Relaxed structures: Pnnm CrB4(001) on I4/mcm Co2B(211)

3 cells of CrB4(001) on 3 of Co2B(211), with [110] along [11-3]; the film is strained by +3.0% and −0.6% in the plane and −0.3% along its normal. The learned potential PET-MAD placed the film on the substrate, for up to three pairs of terminations. DFT then relaxed up to 6 Å on each side of the interface, with the rest of the substrate held and the rest of the film rigid, and the same atoms of each slab alone.

The interface (120 B, 72 Co and 21 Cr atoms), relaxed in r2SCAN+rVV10:
213
Lattice="3.3175 6.4487 0 -8.8962 6.4487 0 0 0 33.6" pbc="T T F"
B -3.166 3.121 6.57
B 0.905 3.121 6.57
B -3.92 9.569 6.57
Co -5.095 6.096 6.729
Co -1.024 6.096 6.729
Co 3.047 6.096 6.729
Co -1.131 3.426 7.047
Co -5.955 9.875 7.047
Co -1.884 9.875 7.047
Co -7.061 7.739 7.068
Co -2.99 7.739 7.068
Co 1.081 7.738 7.068
Co -3.097 5.068 7.387
Co 0.974 5.068 7.387
Co -3.851 11.517 7.387
B -0.201 1.595 7.546
B -5.026 8.044 7.546
B -0.954 8.044 7.546
B -6.132 6.518 8.521
B -2.06 6.518 8.521
B 2.011 6.518 8.521
Co -3.236 3.045 8.681
Co 0.836 3.045 8.681
Co -3.989 9.494 8.681
Co -5.202 4.687 9.02
Co -1.131 4.687 9.02
Co -8.167 6.824 8.999
Co -4.096 6.824 8.999
Co -0.025 6.824 8.999
Co -5.955 11.136 9.02
Co -1.237 2.017 9.338
Co -6.062 8.466 9.338
Co -1.991 8.466 9.338
B -3.166 4.993 9.497
B 0.905 4.993 9.497
B -3.92 11.441 9.497
B -4.272 3.467 10.473
B -0.201 3.467 10.473
B -5.026 9.916 10.473
Co -6.201 6.443 10.632
Co -2.13 6.443 10.632
Co 1.942 6.443 10.632
Co 0.729 1.636 10.971
Co -2.236 3.773 10.95
Co 1.835 3.773 10.95
Co -4.096 8.085 10.971
Co -0.025 8.085 10.971
Co -2.99 10.221 10.95
Co -4.203 5.415 11.289
Co -0.132 5.415 11.289
Co -4.956 11.864 11.289
B -1.307 1.942 11.448
B -6.132 8.39 11.448
B -2.06 8.39 11.448
B -7.237 6.865 12.424
B -3.166 6.865 12.424
B 0.905 6.865 12.424
Co -4.345 3.395 12.604
Co -0.267 3.393 12.575
Co -5.075 9.848 12.596
Co -0.379 0.714 12.88
Co -2.234 5.029 12.891
Co 1.842 5.033 12.909
Co -5.192 7.17 12.892
Co -1.137 7.186 12.924
Co -6.292 5.018 12.95
Co -2.354 2.373 13.236
Co -7.155 8.824 13.221
Co -3.095 8.821 13.26
B -0.211 5.346 13.396
B -4.23 5.378 13.382
B -5.024 11.787 13.413
B -1.307 3.848 14.358
B -6.114 10.28 14.381
Co -7.278 6.772 14.5
Co 0.834 6.801 14.53
B -2.081 10.214 14.457
Co -3.242 6.835 14.583
Co -0.368 1.992 14.772
Co -3.343 4.133 14.838
Co 0.739 4.105 14.805
Co -5.189 8.428 14.851
Co -4.098 10.62 14.93
Co -1.122 8.395 14.969
Co -5.299 5.749 15.173
Co -1.234 5.797 15.169
Co 2.837 5.794 15.215
B -2.381 2.337 15.326
B -7.218 8.706 15.306
B -3.101 8.797 15.369
B -8.285 7.221 16.205
Co -1.369 3.795 16.519
B -4.314 7.149 16.464
B -0.187 7.205 16.473
Co -6.213 10.197 16.508
Co -2.087 10.195 16.59
Co -1.413 1.174 16.71
Co 0.663 5.334 16.747
Co -3.305 5.437 16.783
Co -6.313 7.497 16.785
Co 0.613 2.717 16.978
Co -4.247 9.101 16.971
Co -3.358 2.693 17.154
B -5.362 5.709 17.244
B 2.563 5.684 17.226
B -1.28 5.812 17.207
Co -2.216 7.664 17.278
Co -4.298 11.926 17.36
B -2.028 4.171 18.516
B -6.122 4.695 18.591
B -0.401 5.01 18.592
B -2.242 9.374 18.616
B -0.553 1.635 18.677
B -2.541 6.014 18.668
B 3.234 6.313 18.73
Cr 1.17 6.599 18.746
B -0.961 6.86 18.727
B -7.464 7.209 18.673
B -4.389 10.284 18.677
Cr -4.096 4.495 18.771
B -3.803 8.496 18.754
Cr -5.947 8.737 18.775
B 0.923 2.476 18.888
B -2.737 3.309 20.016
B -1.766 1.749 20.056
Cr -0.534 3.379 20.124
B 1.695 3.481 20.097
B 0.7 5.022 20.059
B 2.431 5.432 20.103
Cr -7.559 5.501 20.117
B -5.367 5.6 20.075
B -3.658 6.035 20.089
B -6.32 7.157 20.088
B -4.61 7.604 20.072
Cr -2.387 7.68 20.085
B -0.168 7.762 20.056
B -1.132 9.326 20.061
B -5.492 10.32 20.07
B -0.609 1.659 21.498
B 0.911 2.567 21.51
B -1.978 4.178 21.484
Cr -4.047 4.451 21.502
B -6.122 4.717 21.5
B -0.462 5.099 21.487
B -2.464 5.963 21.5
B 3.206 6.327 21.504
Cr 1.126 6.606 21.504
B -0.942 6.876 21.503
B -7.488 7.233 21.501
B -3.834 8.478 21.511
Cr -5.905 8.744 21.52
B -2.309 9.386 21.498
B -4.32 10.255 21.504
B -1.764 1.72 22.926
B -2.751 3.282 22.925
Cr -0.53 3.375 22.925
B 1.692 3.466 22.925
B 0.703 5.031 22.925
B 2.426 5.432 22.925
Cr -7.566 5.525 22.925
B -5.345 5.616 22.925
B -3.624 6.02 22.926
B -6.334 7.181 22.925
B -4.611 7.581 22.925
Cr -2.389 7.674 22.925
B -0.167 7.765 22.925
B -1.157 9.331 22.925
B -5.483 10.319 22.926
B -0.561 1.642 24.317
B 0.919 2.594 24.318
B -1.981 4.155 24.32
Cr -4.048 4.452 24.299
B -6.117 4.744 24.318
B -0.499 5.107 24.317
B -2.421 5.941 24.317
B 3.196 6.305 24.32
Cr 1.129 6.602 24.299
B -0.94 6.893 24.318
B -7.535 7.257 24.317
B -3.84 8.455 24.32
Cr -5.907 8.751 24.299
B -2.358 9.406 24.317
B -4.28 10.24 24.317
Cr -0.53 3.374 25.703
Cr -7.567 5.524 25.703
Cr -2.39 7.673 25.703
B -1.755 1.71 25.776
B -2.744 3.234 25.795
B 1.684 3.516 25.791
B 0.697 5.038 25.774
B 2.433 5.384 25.795
B -5.352 5.665 25.791
B -3.615 6.009 25.776
B -6.34 7.188 25.774
B -4.604 7.533 25.795
B -0.175 7.815 25.791
B -1.163 9.337 25.774
B -5.474 10.309 25.776
B -0.437 1.578 26.935
B -0.619 5.169 26.937
B -2.297 5.877 26.935
B -7.656 7.318 26.937
B -2.479 9.468 26.937
B -4.156 10.176 26.935
B 0.95 2.521 27.013
B -2.008 4.226 27.02
Cr -4.048 4.449 27.018
B -6.087 4.671 27.013
B 3.169 6.376 27.02
Cr 1.129 6.598 27.018
B -0.91 6.82 27.013
B -3.868 8.525 27.02
Cr -5.908 8.748 27.018

The strained slab of Pnnm CrB4(001) alone (84 B and 21 Cr atoms), relaxed in r2SCAN+rVV10:
105
Lattice="3.3175 6.4487 0 -8.8962 6.4487 0 0 0 21.6" pbc="T T F"
B 3.148 6.387 6.65
B -3.889 8.537 6.65
B 0.964 2.534 6.651
B -2.029 4.238 6.65
Cr -4.051 4.461 6.711
B -6.072 4.684 6.651
Cr 1.126 6.611 6.711
B -0.895 6.833 6.651
Cr -5.91 8.761 6.711
B -0.417 1.59 6.753
B -0.647 5.182 6.752
B -2.277 5.89 6.753
B -7.684 7.331 6.752
B -2.507 9.481 6.752
B -4.136 10.189 6.753
B -1.768 1.72 7.94
B -2.767 3.245 7.909
Cr -0.532 3.386 7.948
B 1.702 3.528 7.909
B 0.703 5.053 7.94
B 2.41 5.394 7.909
Cr -7.569 5.536 7.948
B -5.335 5.678 7.909
B -3.628 6.019 7.94
B -6.334 7.203 7.94
B -4.627 7.544 7.909
Cr -2.392 7.686 7.948
B -0.158 7.827 7.909
B -1.157 9.352 7.94
B -5.487 10.318 7.94
B -0.592 1.665 9.389
B 0.918 2.603 9.384
B -1.984 4.171 9.384
Cr -4.051 4.462 9.411
B -6.118 4.752 9.384
B -0.474 5.109 9.388
B -2.451 5.964 9.389
B 3.193 6.321 9.384
Cr 1.126 6.612 9.411
B -0.941 6.902 9.384
B -7.511 7.258 9.388
B -3.844 8.471 9.384
Cr -5.911 8.761 9.411
B -2.334 9.408 9.388
B -4.311 10.263 9.389
B -1.767 1.733 10.806
B -2.754 3.294 10.805
Cr -0.533 3.387 10.805
B 1.689 3.478 10.805
B 0.7 5.043 10.805
B 2.423 5.444 10.805
Cr -7.57 5.537 10.805
B -5.348 5.628 10.805
B -3.627 6.032 10.806
B -6.337 7.193 10.805
B -4.614 7.593 10.805
Cr -2.393 7.686 10.805
B -0.171 7.777 10.805
B -1.16 9.343 10.805
B -5.487 10.331 10.806
B -0.564 1.654 12.197
B 0.916 2.606 12.198
B -1.984 4.168 12.2
Cr -4.051 4.464 12.179
B -6.12 4.756 12.198
B -0.502 5.119 12.197
B -2.424 5.953 12.197
B 3.193 6.317 12.2
Cr 1.126 6.614 12.179
B -0.943 6.905 12.198
B -7.539 7.269 12.197
B -3.844 8.467 12.2
Cr -5.911 8.763 12.179
B -2.361 9.418 12.197
B -4.283 10.252 12.197
Cr -0.533 3.386 13.583
Cr -7.57 5.536 13.583
Cr -2.393 7.685 13.583
B -1.758 1.722 13.656
B -2.748 3.246 13.675
B 1.681 3.528 13.671
B 0.694 5.05 13.654
B 2.429 5.396 13.675
B -5.355 5.677 13.671
B -3.618 6.022 13.656
B -6.343 7.2 13.654
B -4.607 7.545 13.675
B -0.178 7.827 13.671
B -1.166 9.349 13.654
B -5.477 10.321 13.656
B -0.441 1.59 14.815
B -0.623 5.181 14.817
B -2.3 5.889 14.815
B -7.659 7.331 14.817
B -2.482 9.48 14.817
B -4.16 10.188 14.815
B 0.946 2.533 14.893
B -2.011 4.238 14.9
Cr -4.051 4.461 14.898
B -6.09 4.683 14.893
B 3.166 6.388 14.9
Cr 1.126 6.61 14.898
B -0.913 6.832 14.893
B -3.871 8.537 14.9
Cr -5.911 8.76 14.898
